Relaxed structures: P63mc ZnO(0001)A on P21/c Ag2SiS3(10-1)

8 cells of ZnO(0001)A on 1 of Ag2SiS3(10-1), with [11-20] along [010]; the film is strained by +3.1% and +2.3% in the plane and −2.9% along its normal. The learned potential PET-MAD placed the film on the substrate, for up to three pairs of terminations. DFT then relaxed up to 6 Å on each side of the interface, with the rest of the substrate held and the rest of the film rigid, and the same atoms of each slab alone.

The strained slab of P63mc ZnO(0001)A alone (72 O and 72 Zn atoms), relaxed in r2SCAN+rVV10:
144
Lattice="6.6115 0 0 0 11.5389 0 0 0 35.84" pbc="T T F"
O 2.301 4.06 7.039
O 2.3 9.83 7.038
Zn 0.831 4.913 8.018
Zn 3.771 4.913 8.018
Zn 0.83 10.682 8.017
Zn 3.771 10.682 8.017
Zn 2.301 2.389 8.063
Zn 2.3 8.158 8.063
O 5.606 0.007 8.453
Zn 5.606 1.935 8.492
O 5.607 5.777 8.453
Zn 5.606 7.705 8.492
O 2.301 0.495 8.62
O 2.301 6.264 8.62
O 0.519 3.029 8.755
O 4.082 3.028 8.755
O 0.519 8.798 8.755
O 4.082 8.798 8.756
Zn 5.606 0.067 10.558
Zn 2.3 0.245 10.571
Zn 5.606 5.836 10.558
Zn 2.3 6.015 10.571
Zn 0.645 3.058 10.701
Zn 3.955 3.058 10.701
Zn 0.645 8.827 10.701
Zn 3.955 8.827 10.701
O 5.606 2.003 11.171
O 2.3 2.119 11.221
O 0.668 4.992 11.168
O 3.932 4.992 11.168
O 5.606 7.772 11.171
O 2.3 7.889 11.221
O 0.668 10.762 11.168
O 3.932 10.761 11.168
Zn 2.3 2.081 13.166
Zn 5.606 2.081 13.166
Zn 0.647 4.966 13.166
Zn 3.953 4.966 13.166
Zn 2.3 7.851 13.166
Zn 5.606 7.851 13.166
Zn 0.647 10.735 13.166
Zn 3.953 10.735 13.166
O 2.299 0.165 13.701
O 5.605 0.165 13.701
O 0.646 3.05 13.701
O 3.952 3.05 13.701
O 2.299 5.934 13.701
O 5.605 5.934 13.701
O 0.646 8.819 13.701
O 3.952 8.819 13.701
Zn 2.3 0.166 15.693
Zn 5.605 0.166 15.693
Zn 0.647 3.05 15.693
Zn 3.952 3.05 15.693
Zn 2.3 5.935 15.693
Zn 5.605 5.935 15.693
Zn 0.647 8.82 15.693
Zn 3.952 8.82 15.693
O 2.3 2.082 16.226
O 5.606 2.082 16.226
O 0.647 4.967 16.226
O 3.953 4.967 16.226
O 2.3 7.852 16.226
O 5.606 7.852 16.226
O 0.647 10.736 16.226
O 3.953 10.736 16.226
Zn 2.3 2.081 18.219
Zn 5.606 2.081 18.219
Zn 0.647 4.966 18.219
Zn 3.953 4.966 18.219
Zn 2.3 7.851 18.219
Zn 5.606 7.851 18.219
Zn 0.647 10.735 18.219
Zn 3.953 10.735 18.219
O 2.299 0.165 18.755
O 5.605 0.165 18.755
O 0.646 3.05 18.755
O 3.952 3.05 18.755
O 2.299 5.934 18.755
O 5.605 5.934 18.755
O 0.646 8.819 18.755
O 3.952 8.819 18.755
Zn 2.3 0.166 20.747
Zn 5.605 0.166 20.747
Zn 0.647 3.05 20.747
Zn 3.952 3.05 20.747
Zn 2.3 5.935 20.747
Zn 5.605 5.935 20.747
Zn 0.647 8.82 20.747
Zn 3.952 8.82 20.747
O 2.3 2.082 21.28
O 5.606 2.082 21.28
O 0.647 4.967 21.28
O 3.953 4.967 21.28
O 2.3 7.852 21.28
O 5.606 7.852 21.28
O 0.647 10.736 21.28
O 3.953 10.736 21.28
Zn 2.3 2.081 23.273
Zn 5.606 2.081 23.273
Zn 0.647 4.966 23.273
Zn 3.953 4.966 23.273
Zn 2.3 7.851 23.273
Zn 5.606 7.851 23.273
Zn 0.647 10.735 23.273
Zn 3.953 10.735 23.273
O 2.299 0.165 23.808
O 5.605 0.165 23.808
O 0.646 3.05 23.808
O 3.952 3.05 23.808
O 2.299 5.934 23.808
O 5.605 5.934 23.808
O 0.646 8.819 23.808
O 3.952 8.819 23.808
Zn 2.301 0.19 25.787
Zn 5.605 0.163 25.785
Zn 0.672 3.034 25.786
Zn 3.928 3.035 25.786
Zn 2.299 5.933 25.785
Zn 5.606 5.959 25.787
Zn 0.622 8.804 25.786
Zn 3.978 8.803 25.786
O 2.301 2.079 26.312
O 5.606 2.065 26.35
O 3.94 4.973 26.349
O 2.3 7.834 26.35
O 5.606 7.849 26.312
O 0.635 10.743 26.349
O 0.661 4.972 26.351
O 3.967 10.742 26.351
Zn 5.603 2.402 28.285
Zn 0.38 4.808 28.291
Zn 4.224 4.811 28.288
Zn 2.297 8.171 28.285
Zn 0.919 10.581 28.288
Zn 3.686 10.577 28.291
Zn 2.301 2.079 28.364
Zn 5.607 7.849 28.364
O 2.303 0.197 28.79
O 0.678 3.032 28.796
O 3.92 3.038 28.799
O 5.609 5.967 28.79
O 0.614 8.807 28.799
O 3.984 8.801 28.796

The interface (24 Ag, 72 O, 36 S, 12 Si and 72 Zn atoms), relaxed in r2SCAN+rVV10:
216
Lattice="6.6115 0 0 0 11.5389 0 0 0 57.6" pbc="T T F"
S 4.198 0.822 6.904
S 4.877 8.892 6.949
Ag 2.662 9.858 7.025
S 0.827 11.297 7.588
Si 5.295 10.809 7.694
Ag 3.349 1.84 8.97
Ag 3.798 8.373 9.269
Si 0.85 11.022 9.731
S 5.342 10.746 9.926
Ag 0.905 3.632 10.045
S 4.996 3.421 10.112
S 5.479 6.8 10.289
S 1.849 9.319 10.483
S 1.556 1.223 10.71
S 2.246 5.504 10.927
Si 4.414 5.214 11.047
Ag 3.842 0.478 11.467
Ag 0.186 8.002 12.059
Ag 6.21 2.492 12.26
Ag 2.574 9.777 12.9
Si 2.28 5.275 13.116
S 4.436 4.983 13.238
S 4.982 9.268 13.453
S 4.6 1.23 13.673
S 1.294 3.565 13.804
S 1.676 7.066 14.024
S 1.13 11.351 14.239
Si 5.585 11.059 14.361
Ag 5.88 6.557 14.577
Ag 3.083 2.45 15.337
Ag 3.529 8.254 15.431
Ag 0.731 4.146 16.191
Si 1.026 11.183 16.407
S 5.482 10.891 16.529
S 4.935 3.637 16.744
S 5.317 7.139 16.964
S 2.011 9.474 17.095
S 1.629 1.436 17.315
S 2.176 5.721 17.53
Si 4.332 5.429 17.652
Ag 4.037 0.927 17.868
Ag 0.223 8.358 18.628
Ag 6.388 2.624 18.722
Ag 2.574 10.055 19.482
Si 2.28 5.553 19.698
S 4.436 5.261 19.82
S 4.982 9.546 20.035
S 4.6 1.508 20.255
S 1.294 3.843 20.386
S 1.676 7.345 20.606
S 1.13 0.091 20.821
Si 5.585 11.338 20.943
Ag 5.88 6.836 21.159
Ag 2.965 2.632 21.808
Ag 3.433 8.636 22.011
Ag 0.551 4.415 22.661
Si 1.114 11.454 23.017
S 5.557 11.128 23.135
S 4.837 3.884 23.451
S 5.162 7.377 23.52
S 2.221 9.902 23.823
S 1.65 1.742 23.902
Ag 4.143 1.399 24.06
S 2.049 5.836 24.084
Si 4.191 5.715 24.355
Ag 0.596 8.244 24.653
Ag 6.384 3.294 25.244
Si 2.023 5.586 26.278
S 4.202 5.738 26.503
S 1.413 3.709 26.956
S 1.069 7.292 27.011
Ag 5.564 7.191 28.52
Zn 0.607 4.208 29.181
Zn 2.134 7.233 29.243
Zn 3.882 4.28 29.426
Zn 5.482 1.456 29.488
Zn 3.854 10.043 29.478
Zn 0.589 10.138 29.522
O 5.577 5.142 29.65
O 3.805 8.14 29.625
O 0.464 2.391 29.728
O 3.894 2.427 29.683
O 2.241 5.308 29.68
O 2.248 10.951 29.701
O 5.502 11.04 29.661
O 0.591 8.262 29.803
Zn 0.607 2.38 31.637
Zn 3.814 2.378 31.63
Zn 5.565 5.267 31.614
Zn 3.895 8.088 31.626
Zn 2.234 11.106 31.647
Zn 2.217 5.272 31.705
Zn 0.539 8.133 31.734
Zn 5.513 11.048 31.776
O 5.506 1.414 32.219
O 0.586 4.304 32.232
O 3.882 4.313 32.208
O 2.225 7.186 32.225
O 5.515 7.157 32.239
O 3.876 10.036 32.194
O 0.566 10.095 32.221
O 2.216 1.419 32.263
Zn 2.22 1.415 34.206
Zn 5.526 1.415 34.206
Zn 0.567 4.3 34.206
Zn 3.873 4.3 34.206
Zn 2.22 7.184 34.206
Zn 5.526 7.184 34.206
Zn 0.567 10.069 34.206
Zn 3.873 10.069 34.206
O 0.567 2.383 34.742
O 3.873 2.383 34.742
O 2.22 5.268 34.742
O 5.525 5.268 34.742
O 0.567 8.153 34.742
O 3.873 8.153 34.742
O 2.22 11.037 34.742
O 5.525 11.037 34.742
Zn 0.567 2.384 36.734
Zn 3.873 2.384 36.734
Zn 2.22 5.269 36.734
Zn 5.526 5.269 36.734
Zn 0.567 8.153 36.734
Zn 3.873 8.153 36.734
Zn 2.22 11.038 36.734
Zn 5.526 11.038 36.734
O 2.22 1.416 37.267
O 5.526 1.416 37.267
O 0.567 4.301 37.267
O 3.873 4.301 37.267
O 2.22 7.186 37.267
O 5.526 7.186 37.267
O 0.567 10.07 37.267
O 3.873 10.07 37.267
Zn 2.22 1.415 39.26
Zn 5.526 1.415 39.26
Zn 0.567 4.3 39.26
Zn 3.873 4.3 39.26
Zn 2.22 7.184 39.26
Zn 5.526 7.184 39.26
Zn 0.567 10.069 39.26
Zn 3.873 10.069 39.26
O 0.567 2.383 39.795
O 3.873 2.383 39.795
O 2.22 5.268 39.795
O 5.525 5.268 39.795
O 0.567 8.153 39.795
O 3.873 8.153 39.795
O 2.22 11.037 39.795
O 5.525 11.037 39.795
Zn 0.567 2.384 41.788
Zn 3.873 2.384 41.788
Zn 2.22 5.269 41.788
Zn 5.526 5.269 41.788
Zn 0.567 8.153 41.788
Zn 3.873 8.153 41.788
Zn 2.22 11.038 41.788
Zn 5.526 11.038 41.788
O 2.22 1.416 42.321
O 5.526 1.416 42.321
O 0.567 4.301 42.321
O 3.873 4.301 42.321
O 2.22 7.186 42.321
O 5.526 7.186 42.321
O 0.567 10.07 42.321
O 3.873 10.07 42.321
Zn 2.22 1.415 44.313
Zn 5.526 1.415 44.313
Zn 0.567 4.3 44.313
Zn 3.873 4.3 44.313
Zn 2.22 7.184 44.313
Zn 5.526 7.184 44.313
Zn 0.567 10.069 44.313
Zn 3.873 10.069 44.313
O 0.567 2.383 44.849
O 3.873 2.383 44.849
O 2.22 5.268 44.849
O 5.525 5.268 44.849
O 0.567 8.153 44.849
O 3.873 8.153 44.849
O 2.22 11.037 44.849
O 5.525 11.037 44.849
Zn 3.855 2.413 46.796
Zn 2.204 5.176 46.815
Zn 0.549 8.183 46.796
Zn 5.51 10.946 46.815
Zn 0.57 2.432 46.854
Zn 5.548 5.295 46.858
Zn 3.876 8.202 46.854
Zn 2.242 11.064 46.858
O 5.527 1.385 47.211
O 2.221 7.154 47.211
O 2.22 1.457 47.368
O 3.896 4.305 47.358
O 5.525 7.227 47.368
O 0.59 10.074 47.358
O 0.552 4.317 47.575
O 3.858 10.087 47.575
Zn 5.123 1.13 49.044
Zn 1.817 6.899 49.044
Zn 2.383 1.583 49.349
Zn 4 4.165 49.342
Zn 5.689 7.352 49.349
Zn 0.694 9.934 49.342
Zn 0.48 4.312 49.661
Zn 3.786 10.081 49.661
O 4.036 2.365 49.877
O 0.73 8.134 49.877
O 2.343 5.278 49.989
O 5.402 5.424 49.977
O 5.649 11.048 49.989
O 2.096 11.193 49.977
O 0.713 2.415 50.165
O 4.018 8.184 50.165
Zn 0.394 0.682 50.692
Zn 3.7 6.451 50.692

The strained slab of P63mc ZnO(0001)A alone (72 O and 72 Zn atoms), relaxed in r2SCAN+rVV10:
144
Lattice="6.6115 0 0 0 11.5389 0 0 0 34.56" pbc="T T F"
Zn 5.533 1.433 6.682
Zn 0.55 4.281 6.683
Zn 3.903 4.28 6.683
Zn 2.228 7.203 6.682
Zn 0.598 10.049 6.683
Zn 3.856 10.051 6.683
O 0.505 2.419 6.894
O 3.949 2.417 6.894
O 5.532 5.186 6.895
O 2.227 5.262 6.866
O 0.643 8.187 6.894
O 3.811 8.188 6.894
O 2.226 10.955 6.895
O 5.533 11.032 6.866
Zn 0.62 2.347 8.835
Zn 3.832 2.346 8.835
Zn 5.532 5.311 8.837
Zn 0.526 8.115 8.835
Zn 3.926 8.116 8.835
Zn 2.226 11.08 8.837
Zn 2.226 5.258 8.967
Zn 5.532 11.028 8.967
O 5.532 1.403 9.421
O 0.575 4.291 9.422
O 3.877 4.29 9.422
O 2.226 7.172 9.421
O 0.571 10.059 9.422
O 3.881 10.06 9.422
O 2.226 1.405 9.465
O 5.532 7.174 9.465
Zn 2.226 1.404 11.414
Zn 5.532 1.404 11.414
Zn 0.573 4.288 11.414
Zn 3.879 4.288 11.414
Zn 2.226 7.173 11.414
Zn 5.532 7.173 11.414
Zn 0.573 10.058 11.414
Zn 3.879 10.058 11.414
O 0.573 2.372 11.949
O 3.878 2.372 11.949
O 2.225 5.257 11.949
O 5.531 5.257 11.949
O 0.573 8.141 11.949
O 3.878 8.141 11.949
O 2.225 11.026 11.949
O 5.531 11.026 11.949
Zn 0.573 2.373 13.941
Zn 3.878 2.373 13.941
Zn 2.225 5.257 13.941
Zn 5.531 5.257 13.941
Zn 0.573 8.142 13.941
Zn 3.878 8.142 13.941
Zn 2.225 11.027 13.941
Zn 5.531 11.027 13.941
O 2.226 1.405 14.474
O 5.531 1.405 14.474
O 0.573 4.289 14.474
O 3.878 4.289 14.474
O 2.226 7.174 14.474
O 5.531 7.174 14.474
O 0.573 10.059 14.474
O 3.878 10.059 14.474
Zn 2.226 1.404 16.467
Zn 5.532 1.404 16.467
Zn 0.573 4.288 16.467
Zn 3.879 4.288 16.467
Zn 2.226 7.173 16.467
Zn 5.532 7.173 16.467
Zn 0.573 10.058 16.467
Zn 3.879 10.058 16.467
O 0.573 2.372 17.003
O 3.878 2.372 17.003
O 2.225 5.257 17.003
O 5.531 5.257 17.003
O 0.573 8.141 17.003
O 3.878 8.141 17.003
O 2.225 11.026 17.003
O 5.531 11.026 17.003
Zn 0.573 2.373 18.995
Zn 3.878 2.373 18.995
Zn 2.225 5.257 18.995
Zn 5.531 5.257 18.995
Zn 0.573 8.142 18.995
Zn 3.878 8.142 18.995
Zn 2.225 11.027 18.995
Zn 5.531 11.027 18.995
O 2.226 1.405 19.528
O 5.531 1.405 19.528
O 0.573 4.289 19.528
O 3.878 4.289 19.528
O 2.226 7.174 19.528
O 5.531 7.174 19.528
O 0.573 10.059 19.528
O 3.878 10.059 19.528
Zn 2.226 1.404 21.521
Zn 5.532 1.404 21.521
Zn 0.573 4.288 21.521
Zn 3.879 4.288 21.521
Zn 2.226 7.173 21.521
Zn 5.532 7.173 21.521
Zn 0.573 10.058 21.521
Zn 3.879 10.058 21.521
O 0.573 2.372 22.056
O 3.878 2.372 22.056
O 2.225 5.257 22.056
O 5.531 5.257 22.056
O 0.573 8.141 22.056
O 3.878 8.141 22.056
O 2.225 11.026 22.056
O 5.531 11.026 22.056
Zn 3.86 2.402 24.003
Zn 2.209 5.165 24.022
Zn 0.554 8.171 24.003
Zn 5.515 10.935 24.022
Zn 0.576 2.421 24.062
Zn 5.554 5.283 24.066
Zn 3.882 8.19 24.062
Zn 2.248 11.053 24.066
O 5.532 1.373 24.418
O 2.227 7.143 24.418
O 2.225 1.446 24.575
O 3.901 4.293 24.565
O 5.531 7.215 24.575
O 0.596 10.063 24.565
O 0.558 4.306 24.782
O 3.863 10.075 24.782
Zn 5.128 1.118 26.252
Zn 1.823 6.888 26.252
Zn 4.006 4.153 26.549
Zn 0.7 9.923 26.549
Zn 2.389 1.571 26.556
Zn 5.695 7.34 26.556
Zn 0.486 4.3 26.868
Zn 3.792 10.07 26.868
O 4.041 2.353 27.084
O 0.736 8.123 27.084
O 2.349 5.267 27.197
O 5.408 5.413 27.184
O 5.654 11.036 27.197
O 2.102 11.182 27.184
O 0.718 2.403 27.372
O 4.024 8.173 27.372
Zn 0.4 0.67 27.899
Zn 3.705 6.44 27.899
